Relaxed surfaces of W10Ge10Si9 (C2/m)

Miller indices refer to the conventional cell with roughly a = 74.9 Å, b = 3.4 Å, c = 3.4 Å, beta = 90.5°. A slab's termination, or an adsorbate's site, needn't be the most stable one. Unless it was free, the lattice is the bulk crystal's, which may come from another functional.

A (100) slab (10 Ge, 9 Si and 10 W atoms), relaxed in r2SCAN with the first 21 atoms held:
29
Lattice="3.3981 0 0 0 3.4321 0 0 0 50.6373" pbc="T T F"
Ge 2.715 0 12.579
Ge 1.007 1.716 14.117
W 2.707 0 15.289
Si 1.008 0 17.184
Si 2.706 1.716 17.175
W 1.007 1.716 19.071
Ge 2.706 0 20.222
Ge 1.007 1.716 21.813
W 2.706 0 22.963
Si 1.006 0 24.859
Si 2.705 1.716 24.851
W 1.006 1.716 26.746
Ge 2.705 0 27.897
Ge 1.005 1.716 29.487
W 2.704 0 30.638
Si 1.005 0 32.534
Si 2.704 1.716 32.525
W 1.005 1.716 34.422
Ge 2.704 0 35.571
Ge 1.005 1.716 37.162
W 2.703 0 38.314
Ge 1.016 0 7.241
W 2.716 1.716 8.796
Si 1.016 0 9.719
W 1.015 1.716 11.445
Si 1.004 0 40.204
Si 2.703 1.716 40.195
W 1.003 1.716 42.066
Ge 2.702 0 43.133

A (100) slab (10 Ge, 9 Si and 10 W atoms), relaxed in r2SCAN with the first 15 atoms held:
29
Lattice="3.3981 0 0 0 3.4321 0 0 0 50.6373" pbc="T T F"
Ge 0.978 0 5.934
W 2.68 1.716 7.489
Si 0.98 0 8.41
W 0.981 1.716 10.127
Ge 2.715 0 11.329
Ge 1.007 1.716 12.867
W 2.707 0 14.039
Si 1.008 0 15.934
Si 2.706 1.716 15.925
W 1.007 1.716 17.821
Ge 2.706 0 18.972
Ge 1.007 1.716 20.563
W 2.706 0 21.713
Si 1.006 0 23.609
Si 2.705 1.716 23.601
W 1.006 1.716 25.497
Ge 2.705 0 26.647
Ge 1.007 1.716 28.238
W 2.707 0 29.388
Si 1.007 0 31.282
Si 2.707 1.716 31.274
W 1.008 1.716 33.171
Ge 2.707 0 34.317
Ge 1.008 1.716 35.912
W 2.708 0 37.066
Si 2.709 1.716 38.947
Si 1.009 0 38.956
W 1.01 1.716 40.817
Ge 2.709 0 41.884

A (100) slab (10 Ge, 9 Si and 10 W atoms), relaxed in r2SCAN with the first 14 atoms held:
29
Lattice="3.3981 0 0 0 3.4321 0 0 0 50.6373" pbc="T T F"
Ge 2.702 0 6.254
W 1.003 1.716 7.321
Si 1.004 0 9.183
Si 2.703 1.716 9.192
W 2.703 0 11.073
Ge 1.005 1.716 12.225
Ge 2.704 0 13.816
W 1.005 1.716 14.966
Si 1.005 0 16.854
Si 2.704 1.716 16.862
W 2.704 0 18.749
Ge 1.005 1.716 19.9
Ge 2.705 0 21.49
W 1.006 1.716 22.641
Si 1.006 0 24.53
Si 2.706 1.716 24.538
W 2.705 0 26.424
Ge 1.006 1.716 27.578
Ge 2.704 0 29.17
W 1.005 1.716 30.316
Si 1.005 0 32.21
Si 2.704 1.716 32.22
W 2.704 0 34.099
Ge 1.005 1.716 35.277
Ge 2.706 0 36.864
W 1.005 1.716 37.97
Si 1.009 0 39.699
W 2.708 1.716 40.621
Ge 1.009 0 42.179

A (100) slab with H added as an adsorbate (40 Ge, 1 H, 36 Si and 40 W atoms), relaxed in r2SCAN with the first 56 atoms held:
117
Lattice="0 6.8642 0 -6.7962 -3.4321 0 0 0 50.6373" pbc="T T F"
Ge -4.094 0 6.254
Ge -0.696 0 6.254
Ge -4.094 3.432 6.254
Ge -0.696 3.432 6.254
W -5.793 -1.716 7.321
W -5.793 1.716 7.321
W -2.395 1.716 7.321
W -2.395 5.148 7.321
Si -4.094 -1.716 9.192
Si -5.793 0 9.183
Si -2.394 0 9.183
Si -4.094 1.716 9.192
Si -0.695 1.716 9.192
Si -5.793 3.432 9.183
Si -2.394 3.432 9.183
Si -0.695 5.148 9.192
W -4.093 0 11.073
W -0.695 0 11.073
W -4.093 3.432 11.073
W -0.695 3.432 11.073
Ge -5.792 -1.716 12.225
Ge -5.792 1.716 12.225
Ge -2.394 1.716 12.225
Ge -2.394 5.148 12.225
Ge -4.093 0 13.816
Ge -0.694 0 13.816
Ge -4.093 3.432 13.816
Ge -0.694 3.432 13.816
W -5.791 -1.716 14.966
W -5.791 1.716 14.966
W -2.393 1.716 14.966
W -2.393 5.148 14.966
Si -4.092 -1.716 16.862
Si -5.791 0 16.854
Si -2.393 0 16.854
Si -4.092 1.716 16.862
Si -0.694 1.716 16.862
Si -5.791 3.432 16.854
Si -2.393 3.432 16.854
Si -0.694 5.148 16.862
W -4.092 0 18.749
W -0.694 0 18.749
W -4.092 3.432 18.749
W -0.694 3.432 18.749
Ge -5.791 -1.716 19.9
Ge -5.791 1.716 19.9
Ge -2.393 1.716 19.9
Ge -2.393 5.148 19.9
Ge -4.091 0 21.49
Ge -0.693 0 21.49
Ge -4.091 3.432 21.49
Ge -0.693 3.432 21.49
W -5.79 -1.716 22.641
W -5.79 1.716 22.641
W -2.392 1.716 22.641
W -2.392 5.148 22.641
Si -4.091 -1.716 24.537
Si -5.79 0 24.529
Si -2.392 0 24.529
Si -4.091 1.716 24.537
Si -0.693 1.716 24.537
Si -5.79 3.432 24.529
Si -2.392 3.432 24.529
Si -0.693 5.148 24.537
W -4.091 0 26.424
W -0.693 0 26.424
W -4.091 3.432 26.424
W -0.693 3.432 26.424
Ge -5.79 -1.716 27.576
Ge -5.79 1.716 27.576
Ge -2.392 1.716 27.576
Ge -2.392 5.148 27.576
Ge -4.091 0 29.169
Ge -0.693 0 29.169
Ge -4.091 3.432 29.169
Ge -0.693 3.432 29.169
W -5.79 -1.716 30.316
W -5.79 1.716 30.316
W -2.392 1.716 30.316
W -2.392 5.148 30.316
Si -4.091 -1.716 32.221
Si -5.79 0 32.211
Si -2.392 0 32.211
Si -4.091 1.716 32.221
Si -0.693 1.716 32.221
Si -5.79 3.432 32.211
Si -2.392 3.432 32.211
Si -0.692 5.148 32.221
W -4.091 0.001 34.101
W -0.693 0 34.1
W -4.091 3.431 34.101
W -0.693 3.432 34.1
Ge -5.79 -1.716 35.283
Ge -5.79 1.716 35.286
Ge -2.392 1.716 35.286
Ge -2.392 5.148 35.283
Ge -4.091 -0.003 36.872
Ge -0.692 0 36.866
Ge -4.091 3.435 36.872
Ge -0.692 3.432 36.866
W -5.794 -1.716 37.969
W -5.795 1.716 37.98
W -2.386 1.716 37.98
W -2.386 5.148 37.969
Si -5.781 0.004 39.708
Si -2.4 0.004 39.708
Si -5.781 3.428 39.708
Si -2.4 3.428 39.708
W -4.091 -1.716 40.638
W -0.651 1.716 40.609
W -0.735 5.148 40.609
W -4.091 1.716 40.702
Ge -5.799 -0.008 42.195
Ge -2.386 -0.007 42.195
Ge -5.799 3.44 42.195
Ge -2.386 3.439 42.195
H -4.091 -1.716 42.382

A (100) slab with H added as an adsorbate (40 Ge, 1 H, 36 Si and 40 W atoms), relaxed in r2SCAN with the first 60 atoms held:
117
Lattice="0 6.8642 0 -6.7962 -3.4321 0 0 0 50.6373" pbc="T T F"
Ge -5.819 0 5.934
Ge -2.42 0 5.934
Ge -5.819 3.432 5.934
Ge -2.42 3.432 5.934
W -4.116 -1.716 7.489
W -4.116 1.716 7.489
W -0.718 1.716 7.489
W -0.718 5.148 7.489
Si -5.816 0 8.41
Si -2.418 0 8.41
Si -5.816 3.432 8.41
Si -2.418 3.432 8.41
W -5.815 -1.716 10.127
W -5.815 1.716 10.127
W -2.417 1.716 10.127
W -2.417 5.148 10.127
Ge -4.081 0 11.329
Ge -0.683 0 11.329
Ge -4.081 3.432 11.329
Ge -0.683 3.432 11.329
Ge -5.789 -1.716 12.867
Ge -5.789 1.716 12.867
Ge -2.391 1.716 12.867
Ge -2.391 5.148 12.867
W -4.089 0 14.039
W -0.691 0 14.039
W -4.089 3.432 14.039
W -0.691 3.432 14.039
Si -4.09 -1.716 15.925
Si -5.788 0 15.934
Si -2.39 0 15.934
Si -4.09 1.716 15.925
Si -0.692 1.716 15.925
Si -5.788 3.432 15.934
Si -2.39 3.432 15.934
Si -0.692 5.148 15.925
W -5.789 -1.716 17.821
W -5.789 1.716 17.821
W -2.391 1.716 17.821
W -2.391 5.148 17.821
Ge -4.091 0 18.972
Ge -0.692 0 18.972
Ge -4.091 3.432 18.972
Ge -0.692 3.432 18.972
Ge -5.79 -1.716 20.563
Ge -5.79 1.716 20.563
Ge -2.391 1.716 20.563
Ge -2.391 5.148 20.563
W -4.091 0 21.713
W -0.693 0 21.713
W -4.091 3.432 21.713
W -0.693 3.432 21.713
Si -4.091 -1.716 23.601
Si -5.79 0 23.609
Si -2.392 0 23.609
Si -4.091 1.716 23.601
Si -0.693 1.716 23.601
Si -5.79 3.432 23.609
Si -2.392 3.432 23.609
Si -0.693 5.148 23.601
W -5.79 -1.716 25.496
W -5.79 1.716 25.496
W -2.392 1.716 25.496
W -2.392 5.148 25.496
Ge -4.092 0 26.645
Ge -0.694 0 26.645
Ge -4.092 3.432 26.646
Ge -0.694 3.432 26.645
Ge -5.792 -1.716 28.24
Ge -5.792 1.716 28.24
Ge -2.394 1.716 28.24
Ge -2.394 5.148 28.24
W -4.094 0 29.387
W -0.696 0 29.387
W -4.094 3.432 29.388
W -0.696 3.432 29.387
Si -4.094 -1.716 31.275
Si -5.793 0 31.283
Si -2.395 0 31.283
Si -4.094 1.716 31.275
Si -0.696 1.716 31.274
Si -5.793 3.432 31.283
Si -2.395 3.432 31.283
Si -0.696 5.148 31.274
W -5.794 -1.716 33.172
W -5.794 1.716 33.172
W -2.395 1.716 33.172
W -2.395 5.148 33.172
Ge -4.095 0 34.316
Ge -0.696 0 34.317
Ge -4.095 3.432 34.312
Ge -0.697 3.432 34.317
Ge -5.794 -1.716 35.914
Ge -5.794 1.716 35.914
Ge -2.397 1.716 35.914
Ge -2.397 5.148 35.914
W -4.096 0 37.068
W -0.702 0 37.067
W -4.096 3.432 37.057
W -0.694 3.432 37.067
Si -4.096 -1.722 38.943
Si -4.096 1.722 38.943
Si -0.698 1.716 38.946
Si -0.698 5.148 38.946
Si -5.793 0 38.956
Si -2.399 0 38.955
Si -5.797 3.432 38.953
Si -2.396 3.432 38.953
W -5.799 -1.723 40.817
W -5.799 1.723 40.817
W -2.393 1.723 40.817
W -2.393 5.141 40.817
Ge -4.096 0 41.818
Ge -0.679 0 41.92
Ge -0.717 3.432 41.92
Ge -4.096 3.432 41.986
H -4.095 3.432 43.522

A (100) slab with Cl added as an adsorbate (1 Cl, 40 Ge, 36 Si and 40 W atoms), relaxed in r2SCAN with the first 60 atoms held:
117
Lattice="0 6.8642 0 -6.7962 -3.4321 0 0 0 50.6373" pbc="T T F"
Ge -5.819 0 5.934
Ge -2.42 0 5.934
Ge -5.819 3.432 5.934
Ge -2.42 3.432 5.934
W -4.116 -1.716 7.489
W -4.116 1.716 7.489
W -0.718 1.716 7.489
W -0.718 5.148 7.489
Si -5.816 0 8.41
Si -2.418 0 8.41
Si -5.816 3.432 8.41
Si -2.418 3.432 8.41
W -5.815 -1.716 10.127
W -5.815 1.716 10.127
W -2.417 1.716 10.127
W -2.417 5.148 10.127
Ge -4.081 0 11.329
Ge -0.683 0 11.329
Ge -4.081 3.432 11.329
Ge -0.683 3.432 11.329
Ge -5.789 -1.716 12.867
Ge -5.789 1.716 12.867
Ge -2.391 1.716 12.867
Ge -2.391 5.148 12.867
W -4.089 0 14.039
W -0.691 0 14.039
W -4.089 3.432 14.039
W -0.691 3.432 14.039
Si -4.09 -1.716 15.925
Si -5.788 0 15.934
Si -2.39 0 15.934
Si -4.09 1.716 15.925
Si -0.692 1.716 15.925
Si -5.788 3.432 15.934
Si -2.39 3.432 15.934
Si -0.692 5.148 15.925
W -5.789 -1.716 17.821
W -5.789 1.716 17.821
W -2.391 1.716 17.821
W -2.391 5.148 17.821
Ge -4.091 0 18.972
Ge -0.692 0 18.972
Ge -4.091 3.432 18.972
Ge -0.692 3.432 18.972
Ge -5.79 -1.716 20.563
Ge -5.79 1.716 20.563
Ge -2.391 1.716 20.563
Ge -2.391 5.148 20.563
W -4.091 0 21.713
W -0.693 0 21.713
W -4.091 3.432 21.713
W -0.693 3.432 21.713
Si -4.091 -1.716 23.601
Si -5.79 0 23.609
Si -2.392 0 23.609
Si -4.091 1.716 23.601
Si -0.693 1.716 23.601
Si -5.79 3.432 23.609
Si -2.392 3.432 23.609
Si -0.693 5.148 23.601
W -5.79 -1.716 25.497
W -5.79 1.716 25.497
W -2.392 1.716 25.497
W -2.392 5.148 25.497
Ge -4.091 0 26.646
Ge -0.693 0 26.646
Ge -4.091 3.432 26.646
Ge -0.693 3.432 26.646
Ge -5.791 -1.716 28.24
Ge -5.791 1.716 28.24
Ge -2.393 1.716 28.24
Ge -2.393 5.148 28.24
W -4.093 0 29.388
W -0.694 0 29.388
W -4.092 3.432 29.388
W -0.694 3.432 29.388
Si -4.093 -1.716 31.276
Si -5.792 0 31.284
Si -2.394 0 31.284
Si -4.093 1.716 31.276
Si -0.695 1.716 31.276
Si -5.792 3.432 31.284
Si -2.393 3.432 31.284
Si -0.695 5.148 31.276
W -5.792 -1.716 33.173
W -5.792 1.716 33.173
W -2.393 1.716 33.173
W -2.393 5.148 33.173
Ge -4.093 0 34.317
Ge -0.695 0 34.317
Ge -4.093 3.432 34.316
Ge -0.695 3.432 34.317
Ge -5.792 -1.716 35.916
Ge -5.792 1.716 35.916
Ge -2.395 1.716 35.917
Ge -2.395 5.148 35.917
W -4.094 0 37.068
W -0.699 0 37.068
W -4.094 3.432 37.061
W -0.692 3.432 37.068
Si -4.094 -1.72 38.948
Si -4.094 1.72 38.948
Si -0.696 1.716 38.947
Si -0.696 5.148 38.947
Si -5.791 0 38.957
Si -2.397 0 38.957
Si -5.795 3.432 38.957
Si -2.393 3.432 38.957
W -5.802 -1.717 40.817
W -5.802 1.717 40.817
W -2.386 1.717 40.817
W -2.386 5.147 40.817
Ge -4.094 0 41.847
Ge -0.691 0 41.936
Ge -4.094 3.432 41.938
Ge -0.702 3.432 41.937
Cl -4.088 3.432 44.135

A (100) slab with Cl added as an adsorbate (1 Cl, 40 Ge, 36 Si and 40 W atoms), relaxed in r2SCAN with the first 56 atoms held:
117
Lattice="0 6.8642 0 -6.7962 -3.4321 0 0 0 50.6373" pbc="T T F"
Ge -4.094 0 6.254
Ge -0.696 0 6.254
Ge -4.094 3.432 6.254
Ge -0.696 3.432 6.254
W -5.793 -1.716 7.321
W -5.793 1.716 7.321
W -2.395 1.716 7.321
W -2.395 5.148 7.321
Si -4.094 -1.716 9.192
Si -5.793 0 9.183
Si -2.394 0 9.183
Si -4.094 1.716 9.192
Si -0.695 1.716 9.192
Si -5.793 3.432 9.183
Si -2.394 3.432 9.183
Si -0.695 5.148 9.192
W -4.093 0 11.073
W -0.695 0 11.073
W -4.093 3.432 11.073
W -0.695 3.432 11.073
Ge -5.792 -1.716 12.225
Ge -5.792 1.716 12.225
Ge -2.394 1.716 12.225
Ge -2.394 5.148 12.225
Ge -4.093 0 13.816
Ge -0.694 0 13.816
Ge -4.093 3.432 13.816
Ge -0.694 3.432 13.816
W -5.791 -1.716 14.966
W -5.791 1.716 14.966
W -2.393 1.716 14.966
W -2.393 5.148 14.966
Si -4.092 -1.716 16.862
Si -5.791 0 16.854
Si -2.393 0 16.854
Si -4.092 1.716 16.862
Si -0.694 1.716 16.862
Si -5.791 3.432 16.854
Si -2.393 3.432 16.854
Si -0.694 5.148 16.862
W -4.092 0 18.749
W -0.694 0 18.749
W -4.092 3.432 18.749
W -0.694 3.432 18.749
Ge -5.791 -1.716 19.9
Ge -5.791 1.716 19.9
Ge -2.393 1.716 19.9
Ge -2.393 5.148 19.9
Ge -4.091 0 21.49
Ge -0.693 0 21.49
Ge -4.091 3.432 21.49
Ge -0.693 3.432 21.49
W -5.79 -1.716 22.641
W -5.79 1.716 22.641
W -2.392 1.716 22.641
W -2.392 5.148 22.641
Si -4.091 -1.716 24.537
Si -5.79 0 24.529
Si -2.392 0 24.529
Si -4.091 1.716 24.537
Si -0.693 1.716 24.537
Si -5.79 3.432 24.529
Si -2.392 3.432 24.529
Si -0.693 5.148 24.537
W -4.09 0 26.424
W -0.692 0 26.424
W -4.09 3.432 26.424
W -0.692 3.432 26.424
Ge -5.789 -1.716 27.576
Ge -5.789 1.716 27.576
Ge -2.391 1.716 27.576
Ge -2.391 5.148 27.576
Ge -4.089 0 29.169
Ge -0.691 0 29.17
Ge -4.09 3.432 29.169
Ge -0.691 3.432 29.169
W -5.789 -1.716 30.317
W -5.789 1.716 30.317
W -2.391 1.716 30.317
W -2.391 5.148 30.317
Si -4.089 -1.716 32.221
Si -5.788 0 32.211
Si -2.39 0 32.211
Si -4.089 1.716 32.221
Si -0.691 1.716 32.221
Si -5.788 3.432 32.211
Si -2.391 3.432 32.211
Si -0.691 5.148 32.221
W -4.086 0 34.1
W -0.692 0 34.1
W -4.087 3.432 34.102
W -0.694 3.432 34.1
Ge -5.788 -1.716 35.277
Ge -5.788 1.716 35.277
Ge -2.39 1.717 35.289
Ge -2.39 5.147 35.289
Ge -4.074 0 36.863
Ge -0.687 0 36.869
Ge -4.084 3.432 36.876
Ge -0.714 3.432 36.865
W -5.791 -1.683 37.958
W -5.791 1.683 37.958
W -2.387 1.698 37.997
W -2.387 5.166 37.997
Si -5.802 3.432 39.611
Si -5.773 0 39.728
Si -2.388 3.432 39.71
Si -2.402 0 39.784
W -4.124 -1.779 40.619
W -0.655 1.709 40.604
W -4.124 1.779 40.619
W -0.655 5.155 40.604
Ge -5.897 3.432 42.094
Ge -2.248 3.432 42.17
Ge -5.631 0 42.298
Ge -2.866 0 42.35
Cl -5.82 3.432 44.298

A (100) slab (40 Ge, 36 Si and 40 W atoms), relaxed in r2SCAN with the first 60 atoms held:
116
Lattice="0 6.8642 0 -6.7962 -3.4321 0 0 0 50.6373" pbc="T T F"
Ge -5.819 0 5.934
Ge -2.42 0 5.934
Ge -5.819 3.432 5.934
Ge -2.42 3.432 5.934
W -4.116 -1.716 7.489
W -4.116 1.716 7.489
W -0.718 1.716 7.489
W -0.718 5.148 7.489
Si -5.816 0 8.41
Si -2.418 0 8.41
Si -5.816 3.432 8.41
Si -2.418 3.432 8.41
W -5.815 -1.716 10.127
W -5.815 1.716 10.127
W -2.417 1.716 10.127
W -2.417 5.148 10.127
Ge -4.081 0 11.329
Ge -0.683 0 11.329
Ge -4.081 3.432 11.329
Ge -0.683 3.432 11.329
Ge -5.789 -1.716 12.867
Ge -5.789 1.716 12.867
Ge -2.391 1.716 12.867
Ge -2.391 5.148 12.867
W -4.089 0 14.039
W -0.691 0 14.039
W -4.089 3.432 14.039
W -0.691 3.432 14.039
Si -4.09 -1.716 15.925
Si -5.788 0 15.934
Si -2.39 0 15.934
Si -4.09 1.716 15.925
Si -0.692 1.716 15.925
Si -5.788 3.432 15.934
Si -2.39 3.432 15.934
Si -0.692 5.148 15.925
W -5.789 -1.716 17.821
W -5.789 1.716 17.821
W -2.391 1.716 17.821
W -2.391 5.148 17.821
Ge -4.091 0 18.972
Ge -0.692 0 18.972
Ge -4.091 3.432 18.972
Ge -0.692 3.432 18.972
Ge -5.79 -1.716 20.563
Ge -5.79 1.716 20.563
Ge -2.391 1.716 20.563
Ge -2.391 5.148 20.563
W -4.091 0 21.713
W -0.693 0 21.713
W -4.091 3.432 21.713
W -0.693 3.432 21.713
Si -4.091 -1.716 23.601
Si -5.79 0 23.609
Si -2.392 0 23.609
Si -4.091 1.716 23.601
Si -0.693 1.716 23.601
Si -5.79 3.432 23.609
Si -2.392 3.432 23.609
Si -0.693 5.148 23.601
W -5.79 -1.716 25.496
W -5.79 1.716 25.496
W -2.392 1.716 25.496
W -2.392 5.148 25.496
Ge -4.092 0 26.644
Ge -0.694 0 26.644
Ge -4.092 3.432 26.644
Ge -0.694 3.432 26.644
Ge -5.791 -1.716 28.238
Ge -5.791 1.716 28.238
Ge -2.394 1.716 28.238
Ge -2.394 5.148 28.238
W -4.093 0 29.385
W -0.695 0 29.385
W -4.093 3.432 29.386
W -0.695 3.432 29.385
Si -4.093 -1.716 31.272
Si -5.793 0 31.28
Si -2.394 0 31.28
Si -4.093 1.716 31.272
Si -0.695 1.716 31.272
Si -5.793 3.432 31.28
Si -2.394 3.432 31.28
Si -0.695 5.148 31.272
W -5.793 -1.716 33.168
W -5.793 1.716 33.168
W -2.394 1.716 33.168
W -2.394 5.148 33.168
Ge -4.094 0 34.309
Ge -0.696 0 34.312
Ge -4.094 3.432 34.308
Ge -0.696 3.432 34.312
Ge -5.794 -1.716 35.909
Ge -5.794 1.716 35.909
Ge -2.395 1.716 35.91
Ge -2.395 5.148 35.91
W -4.095 0 37.06
W -0.696 0 37.061
W -4.095 3.432 37.059
W -0.697 3.432 37.061
Si -4.095 -1.716 38.936
Si -5.793 0 38.946
Si -2.396 0 38.946
Si -4.095 1.716 38.936
Si -0.697 1.716 38.938
Si -5.792 3.432 38.946
Si -2.398 3.432 38.946
Si -0.697 5.148 38.938
W -5.793 -1.717 40.811
W -5.793 1.717 40.811
W -2.397 1.717 40.811
W -2.397 5.148 40.811
Ge -4.095 0 41.864
Ge -0.696 0 41.869
Ge -4.095 3.432 41.874
Ge -0.697 3.432 41.869
